Relaxed surfaces of TiFe3Ge4Co8 (Pm-3m)

Miller indices refer to the conventional cell with roughly a = 5.7 Å. A slab's termination, or an adsorbate's site, needn't be the most stable one. Unless it was free, the lattice is the bulk crystal's, which may come from another functional.

A (110) slab (24 Co, 9 Fe, 12 Ge and 3 Ti atoms, net moment 58 μB), relaxed in r2SCAN with the first 16 atoms held:
48
Lattice="5.7306 0 0 0 8.1042 0 0 0 24.8541" pbc="T T F"
Co 1.449 0 11.45
Co 4.281 0 11.45
Ge 0 2.026 11.426
Fe 2.865 2.026 11.426
Co 1.449 4.052 11.402
Co 4.281 4.052 11.402
Ge 0 6.078 11.426
Fe 2.865 6.078 11.426
Fe 0 0 13.452
Ge 2.865 0 13.452
Co 1.449 2.002 13.452
Co 4.281 2.002 13.452
Ti 0 4.052 13.452
Ge 2.865 4.052 13.452
Co 1.449 6.102 13.452
Co 4.281 6.102 13.452
Ge 0 2.023 7.294
Ge 0 6.082 7.294
Co 1.432 0 7.428
Co 4.299 0 7.428
Fe 2.865 2.034 7.427
Co 1.403 4.052 7.447
Co 4.328 4.052 7.447
Fe 2.865 6.07 7.427
Ti 0 0 9.371
Ge 2.865 0 9.397
Co 1.448 2.051 9.414
Co 4.283 2.051 9.414
Fe 0 4.052 9.405
Ge 2.865 4.052 9.363
Co 1.448 6.053 9.414
Co 4.283 6.053 9.414
Co 1.428 0 15.477
Co 4.303 0 15.477
Ge 0 2.033 15.489
Fe 2.865 2.021 15.456
Co 1.459 4.052 15.493
Co 4.272 4.052 15.493
Ge 0 6.071 15.489
Fe 2.865 6.084 15.456
Co 1.487 2.048 17.393
Co 4.244 2.048 17.393
Co 1.487 6.056 17.393
Co 4.244 6.056 17.393
Fe 0 4.052 17.459
Ti 0 0 17.559
Ge 2.865 0 17.619
Ge 2.865 4.052 17.654

A (211) slab (40 Co, 15 Fe, 20 Ge and 5 Ti atoms, net moment 96.6 μB), relaxed in r2SCAN with the first 24 atoms held:
80
Lattice="8.1042 0 0 0 9.9256 0 0 0 26.425" pbc="T T F"
Ge 0 1.654 12.029
Ge 4.052 1.654 12.029
Co 0 4.107 12.029
Co 4.052 4.145 12.001
Ti 0 6.617 12.029
Fe 4.052 6.617 12.029
Co 0 9.128 12.029
Co 4.052 9.089 12.056
Fe 2.026 0 13.199
Fe 6.078 0 13.199
Co 2.002 2.472 13.185
Co 6.102 2.472 13.185
Ge 2.026 4.963 13.199
Ge 6.078 4.963 13.199
Co 2.05 7.454 13.212
Co 6.054 7.454 13.212
Co 0 0.837 14.341
Co 4.052 0.798 14.368
Fe 0 3.309 14.368
Ti 4.052 3.309 14.368
Co 0 5.78 14.396
Co 4.052 5.819 14.368
Ge 0 8.271 14.368
Ge 4.052 8.271 14.368
Ge 0 8.064 7.28
Ti 0 3.227 7.395
Co 0 5.692 7.55
Co 0 0.556 7.578
Ge 2.063 1.648 8.453
Ge 6.042 1.648 8.453
Co 1.934 4.09 8.629
Co 6.17 4.09 8.629
Fe 2.022 6.64 8.571
Fe 6.082 6.64 8.571
Co 1.862 9.125 8.6
Co 6.242 9.125 8.6
Ge 4.052 5.024 9.427
Ti 4.052 0.013 9.524
Co 0 2.47 9.736
Co 4.052 2.57 9.663
Co 0 7.437 9.714
Co 4.052 7.456 9.685
Fe 0 0.016 9.811
Ge 0 4.956 9.764
Co 2.081 5.783 10.848
Co 6.023 5.783 10.848
Co 2.04 0.847 10.89
Co 6.065 0.847 10.89
Fe 2.047 3.298 10.867
Fe 6.057 3.298 10.867
Ge 2.049 8.287 10.855
Ge 6.055 8.287 10.855
Ge 2.049 1.629 15.533
Ge 6.055 1.629 15.533
Co 2.013 4.14 15.54
Co 6.091 4.14 15.54
Fe 2.05 6.627 15.527
Fe 6.055 6.627 15.527
Co 2.061 9.077 15.519
Co 6.044 9.077 15.519
Co 0 2.537 16.647
Co 0 7.416 16.646
Ti 0 0.007 16.703
Ge 0 4.977 16.688
Co 4.052 2.433 16.77
Ge 4.052 4.909 16.831
Co 4.052 7.388 16.757
Fe 4.052 9.887 16.81
Co 2.033 0.846 17.836
Co 6.071 0.846 17.836
Fe 2.025 3.317 17.805
Fe 6.08 3.317 17.805
Co 1.971 5.849 17.792
Co 6.133 5.849 17.792
Ge 2.063 8.309 17.941
Ge 6.042 8.309 17.941
Co 0 9.224 18.767
Co 0 4.13 18.916
Fe 0 6.679 18.866
Ge 0 1.707 19.007

A (221) slab (48 Co, 18 Fe, 24 Ge and 6 Ti atoms, net moment 115.1 μB), relaxed in r2SCAN with the first 40 atoms held:
96
Lattice="8.1042 0 0 4.0521 12.1564 0 0 0 27.5657" pbc="T T F"
Co 4.052 6.102 11.631
Co 2.002 0.016 11.654
Co 6.102 0.016 11.654
Co 8.104 6.086 11.676
Ge 4.052 1.351 12.125
Ge 8.104 1.351 12.125
Fe 6.078 7.429 12.125
Fe 10.13 7.429 12.125
Co 2.002 2.686 12.597
Co 6.102 2.686 12.597
Co 4.052 8.772 12.575
Co 8.104 8.756 12.62
Ti 4.052 4.052 13.081
Fe 8.104 4.052 13.081
Ge 6.078 10.13 13.081
Ge 10.13 10.13 13.081
Co 4.052 11.505 13.541
Co 2.002 5.419 13.564
Co 6.102 5.419 13.564
Co 8.104 11.489 13.586
Fe 2.026 0.675 14.036
Fe 6.078 0.675 14.036
Ge 4.052 6.754 14.036
Ge 8.104 6.754 14.036
Co 4.052 2.002 14.53
Co 8.104 2.018 14.485
Co 6.102 8.088 14.508
Co 10.106 8.088 14.508
Ge 2.026 3.377 14.991
Ge 6.078 3.377 14.991
Ti 4.052 9.455 14.991
Fe 8.104 9.455 14.991
Co 4.052 4.735 15.496
Co 8.104 4.751 15.451
Co 6.102 10.822 15.474
Co 10.106 10.822 15.474
Ge 0 0 15.946
Ge 4.052 0 15.946
Fe 2.026 6.078 15.946
Fe 6.078 6.078 15.946
Ti 8.104 0.153 7.519
Co 1.987 1.48 8.087
Co 6.117 1.48 8.087
Ge 8.104 2.839 8.193
Ge 4.052 2.797 8.262
Co 2.03 3.989 8.898
Co 6.075 3.989 8.898
Co 4.052 10.314 8.965
Ti 8.104 5.415 9.216
Ge 6.134 11.475 9.212
Ge 10.074 11.475 9.212
Fe 4.052 5.383 9.304
Co 4.052 0.733 9.71
Co 8.104 0.733 9.784
Co 6.063 6.751 9.845
Co 10.146 6.751 9.845
Ge 4.052 8.098 10.066
Ge 8.104 8.121 10.13
Fe 2.021 2.03 10.302
Fe 6.084 2.03 10.302
Co 4.052 3.374 10.699
Co 8.104 3.401 10.722
Co 6.036 9.427 10.684
Co 10.172 9.427 10.684
Ti 8.104 10.764 11.034
Ge 2.024 4.74 11.178
Ge 6.08 4.74 11.178
Fe 4.052 10.822 11.205
Co 2.051 1.331 16.393
Co 6.053 1.331 16.393
Co 4.052 7.406 16.412
Co 8.104 7.432 16.476
Fe 4.052 2.675 16.864
Ti 8.104 2.683 16.893
Ge 6.115 8.833 17.056
Ge 10.093 8.833 17.056
Co 2.054 4.034 17.324
Co 6.05 4.034 17.324
Co 8.104 10.2 17.289
Co 4.052 10.15 17.374
Ge 4.052 5.357 17.816
Fe 6.065 11.488 17.832
Fe 10.144 11.488 17.832
Ge 8.104 5.447 17.978
Co 4.052 0.722 18.24
Co 8.104 0.7 18.264
Co 6.003 6.676 18.264
Co 10.205 6.676 18.264
Fe 4.052 8.095 18.643
Ge 2.024 1.932 18.883
Ge 6.081 1.932 18.883
Co 8.104 3.3 19.119
Co 4.052 3.33 19.151
Fe 2.019 4.593 19.564
Fe 6.086 4.593 19.564
Co 4.052 5.979 20.088

A (210) slab (32 Co, 12 Fe, 16 Ge and 4 Ti atoms, net moment 78.3 μB), relaxed in r2SCAN with the first 28 atoms held:
64
Lattice="5.7306 0 0 0 12.8139 0 0 0 24.921" pbc="T T F"
Ti 0 2.563 10.531
Ge 2.865 2.563 10.531
Ge 0 8.97 10.531
Fe 2.865 8.97 10.531
Co 1.449 10.899 11.149
Co 4.281 10.899 11.149
Co 1.449 4.507 11.179
Co 4.281 4.507 11.179
Ge 0 0 11.812
Fe 2.865 0 11.812
Fe 0 6.407 11.812
Ge 2.865 6.407 11.812
Co 1.449 8.306 12.445
Co 4.281 8.306 12.445
Co 1.449 1.915 12.476
Co 4.281 1.915 12.476
Ge 0 3.844 13.094
Fe 2.865 3.844 13.094
Ti 0 10.251 13.094
Ge 2.865 10.251 13.094
Co 1.449 5.774 13.712
Co 4.281 5.774 13.712
Co 1.449 12.196 13.742
Co 4.281 12.196 13.742
Fe 0 1.281 14.375
Ge 2.865 1.281 14.375
Ge 0 7.688 14.375
Fe 2.865 7.688 14.375
Co 1.363 12.222 7.484
Co 4.368 12.222 7.484
Ge 0 1.345 7.935
Ti 0 7.62 8.001
Ge 2.865 7.764 7.99
Fe 2.865 1.22 8.071
Co 1.447 3.176 8.672
Co 4.284 3.176 8.672
Co 1.39 9.591 8.682
Co 4.341 9.591 8.682
Ge 0 5.087 9.171
Fe 2.865 5.145 9.204
Ge 2.865 11.479 9.165
Fe 0 11.511 9.251
Co 1.452 0.613 9.94
Co 4.278 0.613 9.94
Co 1.421 7.037 9.906
Co 4.309 7.037 9.906
Co 1.454 3.211 14.989
Co 4.276 3.211 14.989
Co 1.46 9.592 14.996
Co 4.271 9.592 14.996
Ge 2.865 5.17 15.731
Ge 0 11.548 15.655
Fe 2.865 11.539 15.652
Ti 0 5.151 15.786
Co 1.46 0.631 16.236
Co 4.271 0.631 16.236
Co 1.479 7.129 16.207
Co 4.251 7.129 16.207
Fe 2.865 2.544 16.791
Fe 0 9.024 16.845
Ge 0 2.477 16.866
Ge 2.865 8.953 17.067
Co 1.464 10.885 17.419
Co 4.266 10.885 17.419
